Relaxed surfaces of Y3Bi13O24 (R3)

Miller indices refer to the conventional cell with roughly a = 15.9 Å, c = 9.5 Å. A slab's termination, or an adsorbate's site, needn't be the most stable one. Unless it was free, the lattice is the bulk crystal's, which may come from another functional.

A (10-11) slab (26 Bi, 48 O and 6 Y atoms), relaxed in r2SCAN with the first 33 atoms held:
80
Lattice="9.6934 0 0 -3.2879 9.1187 0 0 0 30.8379" pbc="T T F"
O -0.654 5.385 12.14
O 0.66 1.029 12.216
O 5.62 1.331 12.34
O 7.748 0.037 13.702
Bi 1.346 2.194 13.797
O -0.9 2.668 13.756
Bi 7.994 4.662 13.841
O -2.532 7.248 13.813
Bi 5.08 7.188 13.826
Bi 1.662 9.097 13.834
O 2.976 0.692 14.097
O -0.359 5.265 15.362
O 5.711 1.102 15.501
O 0.64 1.193 15.476
Y 8.072 1.177 15.661
Bi 5.144 3.285 15.929
O 5.288 7.881 15.922
Bi -1.504 8.323 15.886
O 7.216 3.304 16.118
Bi 1.608 6.048 16.087
O 0.744 7.939 16.168
O 5.075 4.994 17.373
Bi 1.811 2.578 17.502
O 4.512 2.308 17.65
O 7.379 0.593 17.732
Bi -1.354 4.565 17.676
O 2.815 7.086 17.741
Y 5.137 0.129 17.758
O 2.168 0.495 17.779
O 0.905 5.123 17.81
O -2.017 7.028 17.755
Bi 4.962 7.051 17.85
O -0.27 2.53 17.962
O 3.946 5.809 7.753
O -0.385 5.534 7.902
Bi -1.067 7.531 7.996
Bi 4.725 3.815 8.112
Bi 8.196 1.578 8.237
O 1.025 7.823 8.238
O 2.483 3.433 8.289
O 7.166 3.317 8.4
Y 1.818 5.663 8.372
O 2.443 0.315 9.582
Bi 4.868 7.044 9.551
O -0.205 2.355 9.683
O 7.323 0.514 9.797
O -1.992 6.774 9.756
O 4.5 2.418 9.92
Y -1.295 4.597 9.85
O 5.305 4.942 9.932
Bi 1.54 9.046 9.98
Bi 1.98 2.365 10.05
O 0.973 4.852 10.219
O 2.844 6.838 10.228
O 7.249 3.348 11.423
Bi 5.206 3.408 11.618
O 5.563 7.72 11.603
O 0.697 7.841 11.644
Bi -1.885 8.008 11.723
Y 8.077 1.265 11.863
Bi 1.468 5.92 11.899
O 0.645 8.123 19.283
Bi 8.184 1.304 19.496
O 2.581 2.901 19.475
Bi -1.403 8.091 19.45
Bi 4.785 3.75 19.621
O 7.576 3.383 19.783
Y 1.508 6.129 19.792
O 6.052 0.884 20
O 3.735 5.661 19.98
O -0.821 6.005 20.045
O 6.204 5.576 21.001
O 0.907 4.415 21.276
Bi -1.604 4.681 21.392
Bi 2.052 2.76 21.508
O 4.633 8.345 21.59
O 2.128 7.194 21.67
O 3.922 3.545 21.796
Bi 6.013 0.01 21.906
Bi 4.353 6.179 21.938

A (11-20) slab (26 Bi, 48 O and 6 Y atoms), relaxed in r2SCAN with the first 32 atoms held:
80
Lattice="9.5214 0 0 3.1738 9.1591 0 0 0 31.0051" pbc="T T F"
Bi 10.967 7.905 11.91
O 5.452 5.805 11.958
O 5.385 8.723 13.008
O 2.777 6.828 13.319
Bi 7.939 9.1 13.42
Y 11.122 4.651 13.49
Bi 8.028 2.225 13.557
O 1.266 2.342 13.643
O 8.626 4.29 13.58
O 7.613 6.833 13.614
O 10.246 8.843 13.624
O 5.951 2.6 13.786
O 3.803 4.221 13.773
Bi 4.854 6.818 13.758
Bi 8.145 5.735 15.299
O 10.223 5.758 15.254
O 3.899 1.329 15.378
Bi 4.619 3.282 15.423
O 8.559 1.922 15.582
Bi 1.591 1.377 15.703
Bi 11.113 7.841 15.805
O 3.899 8.147 15.926
O 2.42 3.505 16.131
O 8.559 7.673 16.338
O 2.42 6.406 17.434
Bi 4.854 0.116 17.612
Bi 10.859 4.58 17.62
Bi 4.619 7.131 17.595
O 10.787 9.142 17.671
O 0.701 1.941 17.782
Bi 8.145 1.992 17.78
O 5.951 8.889 17.823
O 5.548 6.531 7.743
Bi 7.587 6.123 7.783
Bi 4.57 3.339 8.021
O 6.842 3.895 8.2
O 8.511 8.081 8.185
O 2.476 2.96 8.647
O 5.354 1.86 9.323
Bi 7.729 2.608 9.535
Bi 1.726 4.599 9.688
O 4.414 4.615 9.718
Bi 7.574 9.112 9.691
Bi 5.004 6.629 9.824
O 7.113 6.398 9.873
O 9.191 4.148 9.956
O 6.951 3.425 11.285
O 8.756 8.513 11.337
O 2.318 3.722 11.489
Y 7.958 5.464 11.722
Bi 1.805 1.43 11.85
Y 4.774 3.55 11.851
O 10.122 6.022 11.935
O 3.865 1.503 11.956
Bi 4.575 3.441 19.299
O 2.261 3.635 19.281
O 8.679 8.195 19.33
O 3.939 7.823 19.497
Bi 8.135 6.002 19.622
Y 1.635 1.303 19.715
Y 11.081 8.207 19.814
O 3.872 1.526 19.863
O 10.256 6.14 19.857
O 8.806 1.194 19.988
O 6.46 2.678 20.055
O 8.876 4.185 20.776
O 4.375 4.834 20.789
O 7.098 6.921 21.151
Y 7.736 9.141 21.271
Bi 10.919 4.727 21.42
Bi 4.728 6.873 21.417
Bi 7.922 2.402 21.467
O 5.376 9.071 21.511
O 9.901 8.947 21.739
O 1.232 2.413 21.806
O 2.593 7.409 21.8
O 9.881 5.982 22.972
O 4.083 1.217 23.061
Bi 2.081 1.13 23.224
Bi 10.715 7.786 23.289

A (0001) slab (52 Bi, 96 O and 12 Y atoms), relaxed in r2SCAN with the first 55 atoms held:
160
Lattice="15.8639 0 0 7.932 13.7386 0 0 0 28.7391" pbc="T T F"
Bi 18.025 7.726 11.92
Bi 13.543 8.004 11.92
Bi 16.024 11.747 11.92
O 14.582 6.066 12.334
O 19.184 9.595 12.334
O 13.826 11.816 12.334
O 17.633 5.516 12.401
O 11.824 9.448 12.401
O 18.134 12.513 12.401
O 7.746 2.753 12.542
O 9.607 5.332 12.542
O 6.443 5.654 12.542
O 12.03 1.979 12.9
O 3.631 2.331 12.9
O 8.135 9.429 12.9
O 9.545 1.068 13.925
O 4.085 4.938 13.925
O 10.167 7.732 13.925
O 6.238 1.012 14.021
O 11.868 4.896 14.021
O 18.068 7.7 13.998
O 5.69 7.83 14.021
O 13.498 7.98 13.998
O 16.026 11.797 13.998
O 15.915 4.596 14.562
Bi 15.864 9.159 14.634
O 11.887 11.396 14.562
O 19.79 11.485 14.562
Bi 7.907 2.028 14.742
Bi 10.154 5.833 14.742
Bi 5.735 5.877 14.742
Y 17.99 5.618 14.897
Bi 14.049 5.898 14.888
Y 11.734 9.088 14.897
Bi 19.596 9.218 14.888
Bi 13.947 12.361 14.888
Y 17.867 12.771 14.897
Bi 4.07 2.341 14.977
Bi 11.801 2.354 14.977
Bi 7.924 9.043 14.977
Bi 16.024 2.588 15.094
Bi 10.093 12.306 15.094
Bi 21.475 12.583 15.094
O 3.32 0.436 15.507
O 13.826 2.657 15.507
O 6.65 10.645 15.507
O 11.824 0.289 15.575
O 2.27 3.354 15.575
O 9.701 10.095 15.575
O 15.678 7.332 15.716
O 17.539 9.912 15.716
O 14.375 10.233 15.716
O 8.135 0.27 16.073
O 4.098 6.559 16.073
O 11.563 6.91 16.073
O 16.046 2.41 7.687
O 9.928 12.376 7.687
O 21.618 12.691 7.687
Bi 0 0 8.116
O 3.877 2.192 8.238
O 12.027 2.262 8.238
O 7.892 9.285 8.238
Bi 10.182 3.043 8.635
Bi 5.476 3.4 8.635
Bi 8.138 7.296 8.635
Bi 14.34 3.252 8.716
Bi 21.742 10.793 8.716
Bi 11.51 13.432 8.716
Y 12.216 0.088 8.819
Y 1.901 3.115 8.819
Y 9.68 10.535 8.819
O 7.102 1.85 8.945
O 10.711 5.226 8.945
O 5.983 6.663 8.945
Bi 7.944 0.018 8.974
O 9.898 0.634 9.019
O 3.533 4.85 9.019
Bi 3.975 6.85 8.974
Bi 11.877 6.871 8.974
O 10.366 8.254 9.019
O 1.726 0.731 9.465
O 14.368 1.129 9.465
O 7.702 11.878 9.465
O 15.987 4.437 9.676
O 11.713 11.413 9.676
O 19.892 11.627 9.676
O 10.172 2.995 10.737
O 5.44 3.432 10.737
O 8.184 7.311 10.737
O 3.959 0.279 10.912
O 13.643 3.289 10.912
O 6.194 10.171 10.912
O 12.146 0.337 10.955
O 2.151 3.051 10.955
O 9.498 10.35 10.955
O 7.988 0.046 11.126
O 3.978 6.797 11.126
O 11.83 6.895 11.126
Bi 7.932 4.58 11.431
Bi 2.233 1.126 11.725
Bi 13.772 1.371 11.725
Bi 7.791 11.241 11.725
Y 10.164 1.019 11.837
Y 3.732 4.427 11.837
Y 9.9 8.293 11.837
Bi 6.029 1.442 11.871
Bi 15.83 4.431 11.868
Bi 11.6 4.5 11.871
Bi 6.167 7.796 11.871
Bi 19.975 11.494 11.868
Bi 11.786 11.552 11.868
O 16.161 2.403 17.146
O 14.119 5.598 17.1
O 17.545 5.731 17.063
O 12.055 9.418 17.063
O 19.821 9.429 17.1
O 9.865 12.28 17.146
O 17.992 12.328 17.063
O 13.652 12.451 17.1
O 21.566 12.794 17.146
O 3.831 2.176 17.614
O 12.064 2.23 17.614
O 7.9 9.333 17.614
O 6.736 2.119 17.732
O 10.661 4.775 17.732
O 6.399 6.845 17.732
Y 17.958 3.689 18.026
Bi 15.85 6.481 17.994
Y 10.079 10.081 18.026
Bi 13.552 10.511 17.994
Bi 18.191 10.486 17.994
Y 19.555 13.708 18.026
Bi 7.807 0.388 18.109
Bi 14.223 3.372 18.122
Bi 11.624 6.567 18.109
Bi 4.364 6.783 18.109
Bi 21.696 10.632 18.122
Bi 11.672 13.474 18.122
O 9.688 1.257 18.224
O 4.176 4.72 18.224
O 9.932 7.762 18.224
Bi 0 0 18.324
O 15.962 4.592 18.941
O 11.86 11.358 18.941
O 19.77 11.527 18.941
Bi 5.159 2.895 19.04
Bi 10.777 3.02 19.04
Bi 7.86 7.823 19.04
O 1.8 0.163 19.491
O 14.823 1.478 19.491
O 7.173 12.098 19.491
O 4.517 0.822 20.091
O 11.862 0.805 20.086
O 2.698 3.064 20.086
O 12.894 3.501 20.091
O 6.385 9.416 20.091
O 9.236 9.87 20.086
Bi 2.726 1.291 21.026
Bi 13.383 1.715 21.026
Bi 7.687 10.733 21.026

A (01-12) slab (39 Bi, 72 O and 9 Y atoms), relaxed in r2SCAN with the first 55 atoms held:
120
Lattice="9.6934 0 0 0 15.8639 0 0 0 29.5387" pbc="T T F"
Bi 4.792 4.063 11.961
Bi 4.78 11.793 11.957
Bi 4.974 15.704 12.148
O 2.463 7.729 12.315
O 7.046 15.813 12.303
O 4.904 2.038 12.561
O 0.524 5.697 12.728
O 0.47 13.66 12.786
O 0.735 2.366 12.878
Bi 8.156 5.71 12.878
Bi 8.198 10.129 12.892
O 0.585 10.174 12.851
O 5.541 13.594 12.853
Bi 8.169 1.815 13.037
Y 7.902 13.738 12.955
Bi 1.64 0 13.866
Y 1.487 4.13 14.091
Bi 1.613 12.132 14.124
O 4.341 15.702 14.128
Bi 1.418 7.939 14.151
O 9.253 0.186 14.289
O 8.406 11.766 14.374
O 3.778 3.977 14.53
O 8.738 4.301 14.489
O 3.862 11.938 14.559
O 7.209 14.251 15.045
O 7.125 1.694 15.117
O 2.217 6.163 15.06
O 1.997 14.189 15.134
O 2.301 1.489 15.239
Bi 4.583 1.917 15.153
O 2.759 9.214 15.177
Bi 4.463 5.771 15.33
Y 4.967 13.861 15.297
Bi 4.725 10.253 15.421
Bi 7.849 0.025 16.13
O 1.172 3.847 16.312
O 6.094 4.612 16.333
O 5.933 11.972 16.348
O 1.101 11.928 16.389
Bi 8.068 3.861 16.455
Bi 8.08 11.995 16.46
Bi 8.262 7.772 16.647
O 0.64 7.881 16.802
O 5.751 15.661 16.813
O 8.192 9.97 17.06
O 3.812 13.629 17.227
O 3.873 2.242 17.349
O 3.758 5.728 17.284
Bi 1.792 2.197 17.39
O 8.829 5.662 17.351
O 4.023 10.298 17.376
Bi 1.751 13.642 17.376
Y 1.496 5.806 17.453
Bi 1.764 9.747 17.535
Bi 1.96 7.213 7.615
O 3.888 7.91 7.782
O 6.953 6.012 8.277
O 7.094 10.162 8.342
O 2.623 5.526 8.565
Bi 4.996 9.966 8.748
Y 4.827 6.107 8.858
Bi 7.918 7.885 9.112
O 1.115 7.777 9.475
Bi 7.726 4.39 9.656
O 5.872 8.18 9.817
Y 7.844 11.618 9.777
O 5.443 4.12 9.892
O 5.549 11.887 9.945
O 0.458 11.841 9.99
Bi 7.642 15.827 10.088
O 0.401 4.086 10.166
O 8.333 13.945 10.4
O 8.259 6.295 10.614
O 9.229 0.97 10.747
O 8.659 9.57 10.687
O 3.816 9.678 10.679
Bi 1.199 9.798 10.737
Y 1.687 5.909 10.774
O 4.005 6.362 10.835
Bi 1.207 13.613 10.803
Bi 1.408 2.457 10.868
O 2.83 12.597 11.724
O 2.659 4.037 11.757
O 7.523 3.999 11.848
Bi 4.531 8.084 11.823
O 7.504 11.786 11.901
Bi 4.892 4.067 18.643
O 7.483 7.695 18.565
Bi 4.803 7.81 18.589
Y 4.783 12.146 18.586
Bi 5.147 0.08 18.78
O 2.118 3.856 18.856
O 2.765 8.278 18.897
O 2.399 12.175 18.884
O 6.914 1.121 18.998
O 7.225 4.029 19.028
O 6.954 11.718 19.015
O 5.802 14.06 19.4
O 0.858 6.387 19.481
O 0.003 1.937 19.72
Bi 7.942 9.584 19.732
O 4.634 6.116 19.825
O 0.871 9.917 19.82
Y 8.343 5.927 19.92
O 9.487 12.741 19.95
O 5.724 8.962 20.22
Bi 7.718 2.526 20.418
Bi 7.434 12.97 20.585
Bi 1.343 3.196 20.711
Bi 1.34 7.92 20.732
O 4.249 11.524 20.729
Bi 1.482 11.775 20.667
O 4.835 3.52 20.826
O 9.372 4.302 21.018
O 8.936 7.967 20.968
O 6.96 5.616 21.596
O 7.135 11.005 21.69
Bi 5.019 5.336 21.796
Bi 5.239 10.189 21.868
